Relaxed crystal structures

Sc3CrC4 (Immm), relaxed in r2SCAN:
{"group": "Immm", "cell": {"a": 3.408, "b": 4.453, "c": 12.168}, "sites": [["Cr", "2a", 0, 0, 0], ["Sc", "2c", 0.5, 0.5, 0], ["Sc", "4j", 0.5, 0, 0.1911], ["C", "8l", 0, 0.3366, 0.1259]]}

Y3FeC4 (Immm), relaxed in r2SCAN:
{"group": "Immm", "cell": {"a": 3.771, "b": 4.562, "c": 12.834}, "sites": [["Fe", "2a", 0, 0, 0], ["Y", "2c", 0.5, 0.5, 0], ["Y", "4j", 0.5, 0, 0.1859], ["C", "8l", 0, 0.3413, 0.1222]]}

Ti3MnC4 (Cmmm), relaxed in r2SCAN:
{"group": "Cmmm", "cell": {"a": 6.027, "b": 8.541, "c": 3.033}, "sites": [["Ti", "2a", 0, 0, 0], ["Ti", "4f", 0.25, 0.25, 0.5], ["Mn", "2b", 0.5, 0, 0], ["C", "4h", 0.2572, 0, 0.5], ["C", "4i", 0, 0.2523, 0]]}

Ti3CoC4 (Cmmm), relaxed in r2SCAN:
{"group": "Cmmm", "cell": {"a": 5.933, "b": 8.461, "c": 3.051}, "sites": [["Ti", "2a", 0, 0, 0], ["Ti", "4f", 0.25, 0.25, 0.5], ["Co", "2b", 0.5, 0, 0], ["C", "4h", 0.2627, 0, 0.5], ["C", "4i", 0, 0.2513, 0]]}

W3MnC4 (P-6m2), relaxed in PBEsol:
{"group": "P-6m2", "cell": {"a": 5.688, "c": 2.773}, "sites": [["Mn", "1a", 0, 0, 0], ["W", "3j", 0.4997, 0.5003, 0], ["C", "1f", "2/3", "1/3", 0.5], ["C", "3k", 0.1609, 0.8391, 0.5]]}

Ti3FeC4 (Cmmm), relaxed in r2SCAN:
{"group": "Cmmm", "cell": {"a": 5.978, "b": 8.534, "c": 3.026}, "sites": [["Ti", "2a", 0, 0, 0], ["Ti", "4f", 0.25, 0.25, 0.5], ["Fe", "2b", 0.5, 0, 0], ["C", "4h", 0.2598, 0, 0.5], ["C", "4i", 0, 0.2524, 0]]}

Sc3VC4 (Immm), relaxed in r2SCAN:
{"group": "Immm", "cell": {"a": 3.433, "b": 4.489, "c": 12.101}, "sites": [["V", "2a", 0, 0, 0], ["Sc", "2c", 0.5, 0.5, 0], ["Sc", "4j", 0.5, 0, 0.1899], ["C", "8l", 0, 0.3377, 0.1252]]}

Sc3MnC4 (Immm), relaxed in PBEsol:
{"group": "Immm", "cell": {"a": 3.352, "b": 4.347, "c": 11.965}, "sites": [["Mn", "2a", 0, 0, 0], ["Sc", "2c", 0.5, 0.5, 0], ["Sc", "4j", 0.5, 0, 0.19], ["C", "8l", 0, 0.3326, 0.1233]]}
